Relaxed structures: amorphous W67Ni21Al12

A learned potential made each cell by melting and quenching, and DFT then relaxed it at 0 K.

A cell of the glass, with its volume free (12 Al, 21 Ni and 67 W atoms), relaxed in r2SCAN:
100
Lattice="11.4114 0 0 0 11.4114 0 0 0 11.4114" pbc="T T T"
W 7.202 7.425 0.144
W 3.174 1.885 0.155
Al 6.147 5.059 0.155
W 9.952 7.158 0.282
W 4.971 8.858 0.314
W 8.537 9.702 0.366
W 8.378 3.905 0.709
W 5.992 2.537 0.829
W 3.69 4.364 1.043
W 0.343 9.181 1.036
W 5.748 11.32 1.052
W 3.06 10.646 1.194
W 10.283 2.374 1.623
Ni 4.986 6.566 1.622
Al 8.132 0.894 1.665
W 1.197 4.023 1.814
W 2.73 7.993 1.793
W 1.105 0.933 1.881
W 0.36 6.531 2.496
W 10.348 10.746 2.545
W 4.186 1.783 2.601
W 7.484 6.03 2.595
W 9.176 8.18 2.552
W 6.162 8.675 2.642
Ni 5.385 4.447 2.771
W 9.857 4.668 2.972
Ni 2.904 5.703 3.092
Ni 7.818 10.447 3.077
Al 7.457 3.202 3.208
Ni 1.699 10.085 3.175
Ni 6.44 1.062 3.494
Al 4.464 10.592 3.596
Ni 0.201 2.734 3.84
W 2.664 3.493 3.931
W 9.346 1.409 4.002
W 5.158 6.677 4.028
W 2.445 0.984 4.407
W 2.628 7.807 4.364
W 0.118 8.565 4.354
Ni 5.297 3.286 4.741
W 0.082 0.121 4.811
W 0.654 5.299 4.838
W 9.687 6.678 4.838
W 7.423 8.04 4.837
W 7.419 5.041 5.128
W 9.371 9.811 5.119
Ni 5.015 9.002 5.266
W 7.023 10.961 5.453
W 9.75 3.669 5.609
Al 3.299 5.55 5.605
W 4.809 1.073 5.703
W 2.444 9.988 5.653
Ni 7.477 2.285 5.779
W 0.553 2.426 6.343
Al 9.474 0.794 6.499
W 3.134 3.065 6.544
W 5.663 6.622 6.563
W 0.892 7.453 6.671
Ni 3.419 7.807 6.825
Al 11.359 10.093 7.032
Ni 8.087 6.68 7.064
Ni 9.907 8.261 7.088
Al 2.32 0.515 7.237
W 5.719 3.63 7.208
Al 10.183 5.81 7.346
W 7.043 8.981 7.386
W 4.672 10.341 7.359
Ni 8.216 4.275 7.543
W 1.297 4.895 7.584
W 6.791 0.722 7.82
Ni 4.392 1.517 8.155
W 3.782 5.469 8.16
Ni 8.827 2.042 8.254
W 2.152 9.474 8.291
W 10.796 3.585 8.603
W 9.044 10.562 8.618
W 11.221 0.88 8.753
W 2.11 2.332 8.992
W 6.328 5.863 8.985
Ni 2.064 7.088 9.025
W 4.658 8.194 8.973
W 8.722 7.931 9.304
Ni 11.201 6.307 9.447
W 7.085 3.25 9.626
W 11.148 9.227 9.741
W 6.462 10.031 9.824
W 4.54 3.649 9.865
W 8.721 5.344 9.91
W 3.892 10.921 9.897
Ni 5.508 1.225 10.193
W 1.948 4.476 10.253
W 7.898 0.779 10.461
Ni 9.631 2.54 10.485
W 1.426 11.279 10.563
W 4.026 6.441 10.736
Al 2.475 8.777 10.73
Ni 0.574 2.341 11.059
W 10.391 0.167 11.3
Al 10.869 4.597 11.333
Al 1.231 6.673 11.406

A cell of the glass, with its volume free (12 Al, 21 Ni and 67 W atoms), relaxed in r2SCAN:
100
Lattice="11.4351 0 0 0 11.4351 0 0 0 11.4351" pbc="T T T"
W 11.031 6.64 0.068
W 1.4 4.269 0.245
Al 2.468 11.189 0.684
W 6.527 8.125 0.834
W 5.931 3.136 0.913
Ni 0.893 1.838 1.024
W 11.111 10.772 1.024
Ni 4.319 9.657 1.225
W 3.383 2.514 1.252
W 3.72 5.216 1.316
W 10.443 3.85 1.409
Ni 2.015 7.001 1.353
W 8.015 10.43 1.395
W 5.442 0.295 1.541
W 9.29 1.241 1.472
Al 6.413 5.773 1.732
Al 9.151 6.292 1.953
W 11.148 8.361 2.059
Ni 2.13 9.363 2.145
W 7.927 3.797 2.373
Al 3.928 7.705 2.629
Ni 8.519 8.423 2.6
W 0.487 5.668 2.675
Ni 2.424 0.646 2.822
Al 0.125 1.39 3.055
Al 6.016 9.488 3.125
W 2.081 3.453 3.385
W 5.049 4.372 3.365
W 4.516 1.791 3.579
W 9.705 10.852 3.561
W 7.043 0.471 3.668
W 9.164 2.089 3.939
Ni 10.127 7.27 4.042
W 0.866 10.458 3.962
Al 9.593 4.847 4.086
W 7.377 6.194 4.217
Ni 11.288 3.346 4.38
W 1.621 8.02 4.393
W 3.599 10.288 4.385
W 2.989 5.727 4.538
Ni 5.39 7.649 4.492
W 6.928 3.248 4.818
W 8.096 9.096 4.883
Ni 2.542 1.044 5.335
W 0.436 5.68 5.266
W 11.2 0.96 5.625
W 3.971 3.392 5.819
W 5.343 1.061 5.882
W 10.399 9.687 5.979
W 5.954 9.918 5.992
W 8.232 0.224 6.091
W 5.439 5.524 6.102
Al 1.29 3.273 6.216
W 3.714 8.047 6.262
Al 9.315 2.68 6.441
W 9.616 7.268 6.396
W 8.245 5.138 6.465
W 1.4 10.105 6.616
W 6.869 7.55 6.925
Ni 0.706 7.661 6.865
W 2.435 5.867 7.212
W 3.761 10.78 7.16
W 6.628 2.931 7.302
Ni 11.026 5.186 7.55
W 10.395 0.134 7.949
W 1.534 1.131 7.868
Ni 10.997 2.772 8.007
W 8.144 9.586 8.198
W 4.069 1.854 8.284
Al 4.441 4.477 8.341
W 6.246 0.207 8.445
Ni 4.629 6.819 8.402
Ni 5.272 9.149 8.397
Ni 6.698 5.364 8.479
Ni 8.41 1.439 8.66
W 8.749 3.91 8.699
W 2.557 8.45 8.68
W 1.77 3.822 8.834
W 10.868 8.829 8.787
W 9.246 6.637 8.917
Ni 0.676 6.625 9.168
W 6.865 7.615 9.654
W 6.261 2.986 9.79
W 3.546 10.647 9.776
W 0.744 10.804 9.832
Al 10.829 4.558 10.003
Al 2.768 6.032 10.157
W 2.259 1.699 10.317
W 10.958 1.88 10.33
W 9.269 11.063 10.382
Ni 3.849 3.666 10.478
W 6.373 10.088 10.61
W 5.461 5.621 10.746
W 4.287 8.113 10.729
Ni 4.738 1.173 10.767
W 8.68 2.881 11.015
W 8.153 5.462 11.047
W 9.13 8.505 11.137
W 1.331 8.66 11.104
Ni 7.139 0.969 11.158

A cell of the glass, with its volume free (12 Al, 21 Ni and 67 W atoms), relaxed in r2SCAN:
100
Lattice="11.4153 0 0 0 11.4153 0 0 0 11.4153" pbc="T T T"
W 10.116 0.258 0.025
W 2.836 2.575 0.124
Al 10.591 4.941 0.146
W 4.548 9.063 0.111
W 7.392 4.068 0.277
Al 5.874 11.163 0.68
W 6.189 6.818 0.778
W 2.039 9.188 0.923
W 7.81 1.351 0.983
W 0.914 0.795 1.114
Ni 8.317 10.343 1.389
W 5.139 2.388 1.501
W 9.952 2.685 1.544
Ni 10.362 6.999 1.531
Ni 8.258 7.99 1.666
W 0.946 3.563 1.844
W 1.403 6.698 1.836
W 10.973 9.54 1.898
W 3.234 4.545 2.174
W 8.46 5.458 2.301
W 4.013 7.378 2.443
W 6.313 9.234 2.428
W 3.919 10.381 2.448
W 5.729 4.964 2.471
W 2.892 1.633 2.884
W 7.404 2.896 2.92
Ni 1.551 10.986 3.069
W 9.301 0.447 3.177
Al 11.11 5.339 3.264
W 5.881 0.516 3.439
Ni 1.993 8.738 3.432
Ni 0.203 1.702 3.488
W 8.966 9.089 3.824
W 6.724 7.154 3.868
W 9.574 3.477 4.141
W 11.256 7.791 4.115
W 4.879 2.838 4.345
W 2.005 3.562 4.523
W 2.15 6.354 4.525
Ni 9.254 6.379 4.512
W 11.249 10.598 4.636
W 4.305 8.453 4.7
W 7.237 4.625 4.911
W 4.579 5.43 5.015
W 3.579 11.273 4.956
W 6.563 9.996 5.169
W 7.606 1.68 5.266
Ni 1.572 1.1 5.362
W 10.403 1.57 5.832
W 11.286 4.441 5.823
Al 1.768 9.045 5.858
W 8.956 10.755 6.111
Al 8.267 7.987 6.219
Ni 10.576 8.694 6.386
Ni 3.46 2.759 6.484
Ni 5.908 7.621 6.515
W 5.364 0.861 6.579
Ni 6.011 3.373 6.713
Al 0.574 6.752 6.786
Ni 2.207 4.859 6.871
Ni 9.556 5.985 6.912
W 3.355 7.203 6.942
W 4.314 9.709 7.038
W 9.008 3.418 7.102
W 0.858 2.568 7.351
Al 7.103 5.686 7.355
W 0.502 10.863 7.364
Al 2.96 0.623 7.64
W 7.708 1.079 7.8
Al 4.534 4.937 7.946
W 6.877 9.754 7.864
Ni 0.669 8.518 8.325
W 10.35 0.973 8.632
Ni 4.548 2.327 8.65
Ni 7.807 7.543 8.629
W 9.5 9.814 8.551
W 11.38 4.67 8.762
Al 10.168 7.169 8.837
Al 6.796 3.635 8.887
Al 2.521 3.595 9.086
Ni 8.799 5.058 9.147
W 2.271 6.347 9.088
W 5.047 7.702 9.099
W 2.827 9.156 9.419
W 5.119 10.951 9.363
Ni 1.642 0.978 9.518
Ni 6.443 5.813 9.767
W 8.988 2.687 10.099
W 7.898 11.308 10.143
W 0.602 10.325 10.283
W 5.969 1.857 10.503
W 0.238 2.678 10.552
W 4.625 4.418 10.81
W 0.55 7.445 10.845
W 7.02 8.895 10.76
W 8.575 6.526 11.047
W 9.655 8.916 11.029
Ni 1.598 4.892 11.132
W 3.329 0.053 11.252
W 3.381 6.724 11.369

A cell of the glass, with its volume free (12 Al, 21 Ni and 67 W atoms), relaxed in r2SCAN:
100
Lattice="11.426 0 0 0 11.426 0 0 0 11.426" pbc="T T T"
Ni 4.343 5.288 0.02
W 5.459 7.331 0.05
W 7.583 9.04 0.086
Ni 2.179 6.921 0.216
W 9.573 10.659 0.418
W 11.131 3.526 0.516
W 0.559 8.7 0.789
W 8.102 6.539 0.885
W 10.923 6.067 1.003
Al 6.93 0.122 1.097
W 2.108 4.66 1.053
W 3.124 9.056 1.359
Al 8.735 4.015 1.546
Ni 1.01 11.03 1.498
Ni 6.726 2.62 1.553
W 1.927 2.045 1.651
Al 4.535 1.316 1.843
Ni 9.638 8.268 1.888
Ni 4.482 3.789 1.957
Al 3.944 6.391 2.208
W 10.559 1.791 2.319
W 5.916 8.358 2.315
W 6.576 5.327 2.498
Ni 8.362 0.902 2.672
W 1.38 6.944 2.902
Ni 5.148 10.7 2.888
W 8.116 9.901 2.963
W 0.718 4.304 3.21
Ni 1.288 9.385 3.217
W 10.61 10.67 3.207
W 9.76 5.754 3.323
W 2.742 11.376 3.431
W 2.967 2.867 3.878
W 7.995 2.947 3.919
W 3.674 8.591 3.916
Al 7.944 7.484 3.981
Al 5.288 3.889 4.274
W 10.619 8.222 4.273
W 0.744 1.693 4.353
W 5.429 6.733 4.529
W 2.978 5.728 4.792
W 6.113 9.333 4.839
Al 7.163 0.364 4.864
W 4.676 1.06 4.923
W 10.358 3.753 4.989
W 9.662 0.871 5.129
Ni 0.355 6.005 5.226
W 7.481 5.102 5.284
W 1.728 8.154 5.494
W 0.713 10.605 5.492
W 8.82 9.579 5.739
Ni 1.486 3.81 5.833
Ni 3.654 10.302 5.945
W 9.411 6.536 6.142
W 6.587 2.808 6.341
W 2.539 1.102 6.392
Ni 3.952 3.193 6.373
Al 5.006 5.29 6.627
W 4.235 8.016 6.833
W 11.291 1.923 6.906
W 6.972 7.428 6.862
W 9.07 3.458 7.173
W 11.173 8.111 7.194
W 6.436 10.267 7.177
Ni 8.257 0.618 7.26
W 2.246 6.233 7.432
Ni 10.611 10.691 7.39
W 11.243 4.937 7.495
W 5.377 1.164 7.763
W 1.842 9.565 7.848
Al 2.016 3.437 8.171
W 7.26 5.066 8.168
Ni 9.516 6.486 8.561
W 8.791 9.245 8.672
W 4.958 3.674 8.766
W 4.039 10.674 8.789
W 1.18 0.647 8.851
W 5.049 6.303 9.037
Ni 3.382 1.698 9.122
W 7.616 2.44 9.056
Al 9.706 0.437 9.249
W 5.935 8.738 9.19
W 10.731 2.842 9.315
Ni 0.911 7.539 9.4
Ni 2.773 5.21 9.781
Ni 7.519 6.95 9.82
W 3.227 8.321 9.847
W 7.184 11.146 9.755
W 0.032 9.918 9.943
W 0.341 5.29 10.023
W 9.109 4.802 10.339
Ni 1.557 2.755 10.48
W 5.632 1.509 10.621
W 9.905 7.807 10.594
W 6.624 4.394 11.05
W 2.817 0.267 11.157
Al 0.048 0.989 11.248
Al 3.72 3.021 11.179
W 8.787 1.871 11.398
W 4.984 10.232 11.41

A cell of the glass, with its volume free (12 Al, 21 Ni and 67 W atoms), relaxed in r2SCAN:
100
Lattice="11.4044 0 0 0 11.4044 0 0 0 11.4044" pbc="T T T"
Ni 9.154 0.065 0.053
Ni 10.113 4.005 0.224
W 8.466 9.079 0.201
W 0.857 8.067 0.334
W 6.916 6.82 0.377
W 2.299 1.251 0.497
W 5.263 2.249 0.486
W 3.973 8.195 0.476
Ni 4.314 10.853 0.642
Al 2.485 5.776 0.865
W 8.141 2.42 1.167
Ni 1.071 3.686 1.222
Ni 10.798 9.861 1.275
Al 10.841 1.017 1.398
W 6.86 0.115 1.575
Al 6.299 4.371 1.753
Ni 8.713 5.077 1.758
W 3.629 3.527 1.944
W 1.871 10.349 1.95
W 0.005 5.875 2.096
W 9.321 7.641 2.181
W 4.684 6.572 2.28
W 6.566 8.898 2.256
Al 3.974 0.77 2.642
Ni 10.272 3.224 2.571
W 2.196 7.688 2.732
W 8.928 10.205 2.748
W 1.44 1.837 2.949
W 7.249 6.397 3.217
W 4.086 9.471 3.258
Al 8.657 1.244 3.383
W 6.033 2.206 3.388
Ni 2.739 5.336 3.377
W 11.274 8.597 3.555
W 0.014 11.275 3.869
W 7.971 3.816 3.968
W 0.767 4.088 4.068
Ni 6.605 10.822 4.081
W 5.215 4.857 4.178
W 9.809 5.902 4.355
W 3.42 2.787 4.569
Ni 2.57 0.145 4.66
Ni 1.084 6.521 4.675
W 5.899 7.968 4.666
Ni 3.472 7.245 4.921
W 8.495 8.37 4.931
W 10.299 2.513 5.035
W 1.866 9.234 5.154
W 9.327 10.934 5.341
W 4.881 0.817 5.432
Ni 7.184 5.872 5.675
W 7.625 1.598 5.807
W 2.745 4.791 5.939
W 4.516 9.707 5.94
W 1.262 2.169 6.113
W 11.026 7.88 6.174
W 5.74 3.612 6.463
W 8.652 4.149 6.527
W 11.2 4.958 6.476
Al 4.96 6.241 6.482
W 7.071 10.305 6.504
Al 0.227 11.02 6.699
Ni 9.069 6.591 7.045
W 1.771 6.793 7.174
W 6.795 7.931 7.352
W 2.909 10.975 7.445
W 3.457 2.473 7.564
Ni 3.776 8.049 7.636
W 10.454 2.255 7.75
W 9.507 9.189 7.677
Ni 8.642 0.501 7.919
W 5.898 0.887 7.855
Ni 7.655 2.729 8.283
W 1.059 9.111 8.343
W 1.252 4.015 8.378
W 6.804 5.329 8.355
W 3.792 5.179 8.479
Ni 11.054 6.812 8.85
W 5.095 9.95 8.781
W 1.437 1.045 8.881
W 9.66 4.617 8.955
W 5.405 3.141 9.296
W 7.696 9.985 9.265
Al 10.443 11.208 9.27
W 8.375 7.276 9.377
W 5.33 7.51 9.623
W 3.924 0.89 9.829
W 2.452 7.05 9.863
Al 8.997 2.043 10.038
Ni 10.423 8.955 10.194
W 6.677 0.681 10.39
Al 2.591 9.981 10.4
W 0.122 2.449 10.487
W 2.786 3.495 10.506
Al 0.537 5.249 10.639
W 7.569 4.239 10.75
Ni 0.543 10.987 11.007
W 4.823 5.25 11.089
Ni 6.061 9.502 11.196
Al 9.753 6.398 11.299

A cell of the glass, with its volume free (12 Al, 21 Ni and 67 W atoms), relaxed in r2SCAN:
100
Lattice="11.4085 0 0 0 11.4085 0 0 0 11.4085" pbc="T T T"
W 4.622 0.12 0.17
W 2.347 1.737 0.167
W 4.717 3.049 0.196
Al 8.985 3.145 0.243
W 8.346 7.591 0.154
Al 6.812 9.986 0.228
W 9.632 9.879 0.412
W 0.161 0.291 0.482
W 3.972 8.863 0.487
W 3.962 5.775 0.659
W 6.718 4.842 0.807
W 6.854 1.623 1.064
W 11.055 7.292 1.151
Ni 9.219 5.301 1.278
Ni 1.111 5.371 1.504
W 11.313 3.184 1.658
W 6.234 7.764 1.816
W 2.594 10.566 1.911
W 2.912 3.653 2.033
W 9.702 1.105 2.149
W 2.193 7.712 2.245
W 4.203 1.356 2.515
W 11.214 9.796 2.537
W 5.522 10.412 2.523
W 9.02 7.647 2.73
W 8.261 10.197 2.698
Al 5.643 3.544 2.808
W 1.224 1.123 2.912
W 8.405 3.22 2.99
Ni 7.515 5.675 3.079
W 4.781 6.067 3.12
Ni 7.152 1.05 3.321
W 10.196 5.104 3.496
W 0.158 7.252 3.849
W 4.152 8.652 3.847
W 1.468 4.529 3.95
W 6.851 8.007 4.317
Ni 2.884 2.284 4.371
Al 10.758 2.564 4.447
W 1.4 9.659 4.535
Ni 10.504 0.129 4.57
W 3.835 11.218 4.845
W 9.653 9.211 4.922
W 5.589 1.898 5.006
W 4.058 4.362 4.95
W 2.591 6.829 4.956
W 6.933 10.66 4.98
W 6.818 4.427 5.077
W 9.041 6.654 5.404
W 1.382 0.747 5.658
W 8.205 1.912 5.708
Ni 5.284 6.608 5.676
Al 0.169 5.465 5.948
Ni 1.276 3.159 6.033
Ni 9.502 4.074 6.054
Ni 0.046 7.786 6.246
W 4.682 9.095 6.515
Ni 0.06 10.39 6.69
W 3.686 2.075 6.758
W 7.337 8.589 6.849
W 8.875 10.944 6.786
Al 2.047 8.564 6.895
W 10.611 1.613 7.14
W 5.892 0.089 7.219
Ni 3.392 6.704 7.223
Al 2.535 4.616 7.331
Ni 4.956 4.666 7.309
W 7.492 5.37 7.42
W 2.961 10.909 7.502
Al 6.366 2.754 7.64
Al 9.94 8.736 7.679
W 9.944 6.045 7.95
W 0.167 3.944 8.142
W 5.549 7.069 8.199
Ni 8.178 1.19 8.41
W 1.65 1.755 8.501
W 1.067 6.526 8.592
W 9.062 3.414 8.685
Ni 0.86 9.277 8.727
Ni 8.02 7.578 8.953
Al 3.813 3.25 9.126
Ni 4.22 0.989 9.187
W 10.622 11.039 9.248
W 3.201 8.258 9.27
W 8.182 9.983 9.321
W 5.149 9.889 9.357
Ni 3.556 5.725 9.503
Al 5.754 4.815 9.664
Al 6.529 0.712 9.918
W 10.508 7.812 10.044
W 11.091 2.25 10.179
Ni 7.112 2.986 10.201
W 8.262 5.455 10.158
W 2.41 10.853 10.183
W 10.809 5.061 10.636
W 1.829 4.172 10.685
W 5.795 7.326 10.722
Ni 8.831 0.791 10.946
Ni 1.832 6.788 11.032
W 1.018 9.137 11.368
